Relaxed structures: Cs2LiMnH6

In Cs2LiMnH6, every Cs atom was replaced by Na, K, Rb or Tl. Each began in the structure of Cs2LiMnH6, and the atoms and the lattice relaxed within its symmetry.

Cs2LiMnH6 (P-3m1), spin-polarized, relaxed in PBEsol (VASP):
{"group": "P-3m1", "cell": {"a": 6.092, "c": 4.89}, "sites": [["Cs", "2d", "1/3", "2/3", 0.2369], ["H", "6i", 0.1261, 0.2522, 0.7042], ["Li", "1a", 0, 0, 0], ["Mn", "1b", 0, 0, 0.5]]}

Cs2LiMnH6 (P-3m1), spin-polarized, relaxed in LDA (our DFT code):
{"group": "P-3m1", "cell": {"a": 5.974, "c": 4.794}, "sites": [["Cs", "2d", "1/3", "2/3", 0.2276], ["H", "6i", 0.1276, 0.2553, 0.7068], ["Li", "1a", 0, 0, 0], ["Mn", "1b", 0, 0, 0.5]]}

Cs2LiMnH6 (P-3m1), spin-polarized, relaxed in r2SCAN+rVV10 (our DFT code):
{"group": "P-3m1", "cell": {"a": 6.133, "c": 4.864}, "sites": [["Cs", "2d", "1/3", "2/3", 0.2285], ["H", "6i", 0.1268, 0.2536, 0.7033], ["Li", "1a", 0, 0, 0], ["Mn", "1b", 0, 0, 0.5]]}

Cs2LiMnH6 (P-3m1), spin-polarized, relaxed in MS-B86bl (VASP):
{"group": "P-3m1", "cell": {"a": 6.377, "c": 5.003}, "sites": [["Cs", "2d", "1/3", "2/3", 0.2516], ["H", "6i", 0.1225, 0.2449, 0.7009], ["Li", "1a", 0, 0, 0], ["Mn", "1b", 0, 0, 0.5]]}

Na2LiMnH6 (P-3m1), spin-polarized, relaxed in LDA (our DFT code):
{"group": "P-3m1", "cell": {"a": 5.004, "c": 4.834}, "sites": [["H", "6i", 0.1492, 0.2983, 0.7066], ["Li", "1a", 0, 0, 0], ["Mn", "1b", 0, 0, 0.5], ["Na", "2d", "1/3", "2/3", 0.3363]]}

Na2LiMnH6 (P-3m1), spin-polarized, relaxed in r2SCAN+rVV10 (our DFT code):
{"group": "P-3m1", "cell": {"a": 5.127, "c": 4.87}, "sites": [["H", "6i", 0.1486, 0.2972, 0.7033], ["Li", "1a", 0, 0, 0], ["Mn", "1b", 0, 0, 0.5], ["Na", "2d", "1/3", "2/3", 0.3389]]}

Na2LiMnH6 (P-3m1), spin-polarized, relaxed in MS-B86bl (VASP):
{"group": "P-3m1", "cell": {"a": 5.256, "c": 4.899}, "sites": [["H", "6i", 0.1465, 0.293, 0.7029], ["Li", "1a", 0, 0, 0], ["Mn", "1b", 0, 0, 0.5], ["Na", "2d", "1/3", "2/3", 0.3246]]}

K2LiMnH6 (P-3m1), spin-polarized, relaxed in LDA (our DFT code):
{"group": "P-3m1", "cell": {"a": 5.482, "c": 4.759}, "sites": [["H", "6i", 0.1386, 0.2772, 0.7085], ["K", "2d", "1/3", "2/3", 0.2672], ["Li", "1a", 0, 0, 0], ["Mn", "1b", 0, 0, 0.5]]}

K2LiMnH6 (P-3m1), spin-polarized, relaxed in r2SCAN+rVV10 (our DFT code):
{"group": "P-3m1", "cell": {"a": 5.605, "c": 4.808}, "sites": [["H", "6i", 0.1383, 0.2767, 0.7055], ["K", "2d", "1/3", "2/3", 0.2629], ["Li", "1a", 0, 0, 0], ["Mn", "1b", 0, 0, 0.5]]}

K2LiMnH6 (P-3m1), spin-polarized, relaxed in MS-B86bl (VASP):
{"group": "P-3m1", "cell": {"a": 5.827, "c": 4.92}, "sites": [["H", "6i", 0.1336, 0.2672, 0.7032], ["K", "2d", "1/3", "2/3", 0.2798], ["Li", "1a", 0, 0, 0], ["Mn", "1b", 0, 0, 0.5]]}

Rb2LiMnH6 (P-3m1), spin-polarized, relaxed in LDA (our DFT code):
{"group": "P-3m1", "cell": {"a": 5.71, "c": 4.773}, "sites": [["H", "6i", 0.1333, 0.2666, 0.708], ["Li", "1a", 0, 0, 0], ["Mn", "1b", 0, 0, 0.5], ["Rb", "2d", "1/3", "2/3", 0.2472]]}

Rb2LiMnH6 (P-3m1), spin-polarized, relaxed in r2SCAN+rVV10 (our DFT code):
{"group": "P-3m1", "cell": {"a": 5.841, "c": 4.829}, "sites": [["H", "6i", 0.133, 0.266, 0.7049], ["Li", "1a", 0, 0, 0], ["Mn", "1b", 0, 0, 0.5], ["Rb", "2d", "1/3", "2/3", 0.2437]]}

Rb2LiMnH6 (P-3m1), spin-polarized, relaxed in MS-B86bl (VASP):
{"group": "P-3m1", "cell": {"a": 6.105, "c": 4.969}, "sites": [["H", "6i", 0.1278, 0.2556, 0.7018], ["Li", "1a", 0, 0, 0], ["Mn", "1b", 0, 0, 0.5], ["Rb", "2d", "1/3", "2/3", 0.2669]]}

Tl2LiMnH6 (P-3m1), spin-polarized, relaxed in LDA (our DFT code):
{"group": "P-3m1", "cell": {"a": 5.01, "c": 4.952}, "sites": [["H", "6i", 0.1515, 0.303, 0.6952], ["Li", "1a", 0, 0, 0], ["Mn", "1b", 0, 0, 0.5], ["Tl", "2d", "1/3", "2/3", 0.2488]]}

Tl2LiMnH6 (P-3m1), spin-polarized, relaxed in r2SCAN+rVV10 (our DFT code):
{"group": "P-3m1", "cell": {"a": 5.379, "c": 4.938}, "sites": [["H", "6i", 0.1423, 0.2845, 0.6993], ["Li", "1a", 0, 0, 0], ["Mn", "1b", 0, 0, 0.5], ["Tl", "2d", "1/3", "2/3", 0.2512]]}

Tl2LiMnH6 (P-3m1), spin-polarized, relaxed in MS-B86bl (VASP):
{"group": "P-3m1", "cell": {"a": 5.573, "c": 5.042}, "sites": [["H", "6i", 0.1375, 0.2749, 0.6987], ["Li", "1a", 0, 0, 0], ["Mn", "1b", 0, 0, 0.5], ["Tl", "2d", "1/3", "2/3", 0.2768]]}

Tl2LiMnH6 (P-3m1), held on the lattice of Cs2LiMnH6, spin-polarized, relaxed in PBEsol (VASP) (doubtful):
{"group": "P-3m1", "cell": {"a": 6.092, "c": 4.889}, "sites": [["H", "6i", 0.125, 0.25, 0.7047], ["Li", "1a", 0, 0, 0], ["Mn", "1b", 0, 0, 0.5], ["Tl", "2d", "1/3", "2/3", 0.3748]]}

Tl2LiMnH6 (P-3m1), held on the lattice of Cs2LiMnH6, spin-polarized, relaxed in LDA (our DFT code) (doubtful):
{"group": "P-3m1", "cell": {"a": 5.974, "c": 4.795}, "sites": [["H", "6i", 0.1269, 0.2539, 0.7069], ["Li", "1a", 0, 0, 0], ["Mn", "1b", 0, 0, 0.5], ["Tl", "2d", "1/3", "2/3", 0.373]]}

Tl2LiMnH6 (P-3m1), held on the lattice of Cs2LiMnH6, spin-polarized, relaxed in r2SCAN+rVV10 (our DFT code) (doubtful):
{"group": "P-3m1", "cell": {"a": 6.132, "c": 4.864}, "sites": [["H", "6i", 0.1263, 0.2526, 0.7028], ["Li", "1a", 0, 0, 0], ["Mn", "1b", 0, 0, 0.5], ["Tl", "2d", "1/3", "2/3", 0.3271]]}

Tl2LiMnH6 (P-3m1), held on the lattice of Cs2LiMnH6, spin-polarized, relaxed in MS-B86bl (VASP):
{"group": "P-3m1", "cell": {"a": 6.376, "c": 5.003}, "sites": [["H", "6i", 0.1219, 0.2438, 0.6994], ["Li", "1a", 0, 0, 0], ["Mn", "1b", 0, 0, 0.5], ["Tl", "2d", "1/3", "2/3", 0.3799]]}
